Na3CaYTe4 (P-43m)

Na3CaYTe4 was modelled from Na3CaYSe4 (P-43m; itself a randomly generated crystal) by replacing Se by Te.

Method
We optimised the atoms and lattice with plane-wave PBEsol in VASP, keeping the symmetry. We then ran G0W0@PBEsol (VASP) and r2SCAN (GPAW) on the result. For comparison we relaxed it with the machine-learned potential PET-OMat-S.

Computing times, on virtual CPUs of a shared Intel Xeon server
Method | k-points | One run
PBEsol (VASP) | 4×4×4 | not given
r2SCAN (GPAW) | 4×4×4 | 7 min on 2 CPUs
PBE0@PBE (GPAW) | 2×2×2 | 1.7 min on 2 CPUs
G0W0@PBEsol (VASP) | 2×2×2 | not given
PET-OMat-S | n/a | under 1 s on 1 CPU
One run is the wall time to compute the 9-atom cell from scratch, at fixed geometry with those k-points, plus any analysis of its bands, orbitals and charges, which differs between methods.

The G0W0@PBEsol gap is rough, as its k-mesh is coarse. Spin-orbit coupling is left out of the properties listed below, though the crystal holds Te.

Structure
The crystal is cubic (P-43m). Its primitive cell in POSCAR format:
Na3CaYTe4
1.0
6.9576 0 0
0 6.9576 0
0 0 6.9576
Na Ca Te Y
3 1 4 1
Direct
0.5 0 0
0 0.5 0
0 0 0.5
0 0 0
0.7454 0.7454 0.2546
0.2546 0.2546 0.2546
0.7454 0.2546 0.7454
0.2546 0.7454 0.7454
0.5 0.5 0.5

Y has 4 Te at 2.96 Å.

Stability
At 0 K, PBEsol finds no imaginary vibration at the zone centre.

Properties
Property | Method and value
Band gap (eV) | PBEsol gives 2.20, G0W0@PBEsol gives 3.54, r2SCAN gives 2.57
Formation energy (eV/atom) | PBEsol gives −0.949, PET-OMat-S gives −1.029
Volume per atom (Å³) | PBEsol gives 37.42, PET-OMat-S gives 38.89
Mean static permittivity | PBEsol gives 8.1
Bulk modulus (GPa) | PBEsol gives 28, PET-OMat-S gives 26
Harmonic-mean electron mass (m_e) | PBEsol gives 0.878
Harmonic-mean hole mass (m_e) | PBEsol gives 0.88
Long-wavelength refractive index | PBEsol gives 2.23

In PBEsol the gap is indirect; the valence edge is mainly Te p; the conduction edge is mainly Y d and Ca d.